Relaxed structures: Ba2SrCr2O8

In Ba2SrCr2O8, one O atom in 16 (site 1 of 4) was replaced by N or F. All runs used one cell of 26 atoms, in which the atoms and the lattice relaxed.

Ba2SrCr2O8 (R3m), spin-polarized, relaxed in r2SCAN+rVV10:
{"group": "R3m", "cell": {"a": 5.641, "c": 20.912}, "sites": [["Ba", "3a", 0, 0, 0.2052], ["Ba", "3a", 0, 0, 0.9994], ["Cr", "3a", 0, 0, 0.6125], ["Cr", "3a", 0, 0, 0.7963], ["O", "3a", 0, 0, 0.5313], ["O", "3a", 0, 0, 0.8764], ["O", "9b", 0.0079, 0.5039, 0.4353], ["O", "9b", 0.1706, 0.3411, 0.3086], ["Sr", "3a", 0, 0, 0.4103]]}

N substituting for O (site 1 of 4) in Ba2SrCr2O8 (R3m), 1 in 16, spin-polarized, relaxed in r2SCAN:
26
Lattice="2.8389 4.9172 0 -5.6779 0 0 -2.8389 -1.6391 13.9973" pbc="T T T"
Ba -5.678 0 0.012
O -2.839 -0.04 0.539
O -4.293 2.479 0.539
O -1.384 2.479 0.539
Cr 0 3.278 1.12
O -5.678 0 2.611
Ba -2.839 1.639 2.678
N 0 3.278 2.724
Cr -5.678 0 4.281
O -4.301 0.795 4.859
O -1.376 0.795 4.859
O -2.839 3.328 4.859
Sr 0 3.278 5.428
Ba -2.839 1.639 7.022
O -7.06 -0.798 7.526
O -4.295 -0.798 7.526
O -5.678 1.596 7.526
Cr -5.678 0 8.137
O -2.839 1.639 9.606
Ba 0 3.278 9.695
O -5.678 0 9.838
Cr -2.839 1.639 11.283
O -2.839 0.04 11.857
O -4.223 2.438 11.857
O -1.454 2.438 11.857
Sr -5.678 0 12.344

N substituting for O (site 1 of 4) in Ba2SrCr2O8 (R3m), 1 in 16, spin-polarized, relaxed in PBEsol:
26
Lattice="2.812 4.8706 0 -5.6241 0 0 -2.812 -1.6235 13.8952" pbc="T T T"
Ba -5.624 0 0.015
O -2.812 -0.025 0.528
O -4.24 2.448 0.528
O -1.384 2.448 0.528
Cr 0 3.247 1.11
O -5.624 0 2.574
Ba -2.812 1.624 2.658
N 0 3.247 2.724
Cr -5.624 0 4.245
O -4.248 0.794 4.829
O -1.376 0.794 4.829
O -2.812 3.282 4.829
Sr 0 3.247 5.363
Ba -2.812 1.624 6.963
O -7.002 -0.795 7.474
O -4.247 -0.795 7.474
O -5.624 1.591 7.474
Cr -5.624 0 8.085
O -2.812 1.624 9.52
Ba 0 3.247 9.63
O -5.624 0 9.781
Cr -2.812 1.624 11.195
O -2.812 0.028 11.774
O -4.194 2.422 11.774
O -1.43 2.422 11.774
Sr -5.624 0 12.27

N substituting for O (site 1 of 4) in Ba2SrCr2O8 (R3m), 1 in 16, spin-polarized, relaxed in r2SCAN+rVV10:
26
Lattice="2.8202 4.8847 0 -5.6403 0 0 -2.8202 -1.6282 13.9584" pbc="T T T"
Ba -5.64 0 0.012
O -2.82 -0.033 0.531
O -4.259 2.459 0.531
O -1.381 2.459 0.531
Cr 0 3.256 1.114
O -5.64 0 2.599
Ba -2.82 1.628 2.671
N 0 3.256 2.72
Cr -5.64 0 4.27
O -4.267 0.793 4.849
O -1.373 0.793 4.849
O -2.82 3.299 4.849
Sr 0 3.256 5.414
Ba -2.82 1.628 7.004
O -7.02 -0.797 7.499
O -4.261 -0.797 7.499
O -5.64 1.593 7.499
Cr -5.64 0 8.115
O -2.82 1.628 9.577
Ba 0 3.256 9.668
O -5.64 0 9.817
Cr -2.82 1.628 11.253
O -2.82 0.033 11.83
O -4.201 2.426 11.83
O -1.439 2.426 11.83
Sr -5.64 0 12.316

F substituting for O (site 1 of 4) in Ba2SrCr2O8 (R3m), 1 in 16, spin-polarized, relaxed in r2SCAN:
26
Lattice="2.8554 4.9457 0 -5.7108 0 0 -2.8554 -1.6486 13.9605" pbc="T T T"
Ba 0 0 0.004
O -2.855 -0.001 0.517
O -4.284 2.473 0.517
O -1.427 2.473 0.517
Cr 0 3.297 1.017
O -5.711 0 2.589
Ba -2.855 1.649 2.661
F 0 3.297 2.912
Cr -5.711 0 4.274
O -4.323 0.801 4.835
O -1.388 0.801 4.835
O -2.855 3.343 4.835
Sr 0 3.297 5.481
Ba -2.855 1.649 6.988
O -7.099 -0.802 7.505
O -4.322 -0.802 7.505
O -5.711 1.603 7.505
Cr -5.711 0 8.117
O -2.855 1.649 9.568
Ba 0 3.297 9.661
O -5.711 0 9.815
Cr -2.855 1.649 11.239
O -2.855 0.055 11.805
O -4.235 2.445 11.805
O -1.476 2.445 11.805
Sr -5.711 0 12.383

F substituting for O (site 1 of 4) in Ba2SrCr2O8 (R3m), 1 in 16, spin-polarized, relaxed in PBEsol:
26
Lattice="2.8287 4.8994 0 -5.6573 0 0 -2.8287 -1.6331 13.8622" pbc="T T T"
O -2.829 0.005 0.513
O -4.239 2.447 0.513
O -1.419 2.447 0.513
Cr 0 3.266 1.024
O -5.657 0 2.554
Ba -2.829 1.633 2.647
F 0 3.266 2.908
Cr -5.657 0 4.239
O -4.27 0.801 4.802
O -1.387 0.801 4.802
O -2.829 3.297 4.802
Sr 0 3.266 5.443
Ba -2.829 1.633 6.938
O -7.042 -0.799 7.449
O -4.273 -0.799 7.449
O -5.657 1.598 7.449
Cr -5.657 0 8.063
O -2.829 1.633 9.482
Ba 0 3.266 9.602
O -5.657 0 9.755
Cr -2.829 1.633 11.155
O -2.829 0.039 11.728
O -4.209 2.43 11.728
O -1.448 2.43 11.728
Sr -5.657 0 12.286
Ba -2.829 -1.633 13.858

F substituting for O (site 1 of 4) in Ba2SrCr2O8 (R3m), 1 in 16, spin-polarized, relaxed in r2SCAN+rVV10:
26
Lattice="2.8357 4.9115 0 -5.6713 0 0 -2.8357 -1.6372 13.9303" pbc="T T T"
Ba -5.671 0 0.004
O -2.836 0.005 0.511
O -4.249 2.453 0.511
O -1.422 2.453 0.511
Cr 0 3.274 1.022
O -5.671 0 2.58
Ba -2.836 1.637 2.656
F 0 3.274 2.915
Cr -5.671 0 4.265
O -4.286 0.8 4.828
O -1.385 0.8 4.828
O -2.836 3.312 4.828
Sr 0 3.274 5.468
Ba -2.836 1.637 6.975
O -7.057 -0.8 7.482
O -4.286 -0.8 7.482
O -5.671 1.6 7.482
Cr -5.671 0 8.099
O -2.836 1.637 9.546
Ba 0 3.274 9.638
O -5.671 0 9.798
Cr -2.836 1.637 11.216
O -2.836 0.048 11.784
O -4.212 2.432 11.784
O -1.459 2.432 11.784
Sr -5.671 0 12.354
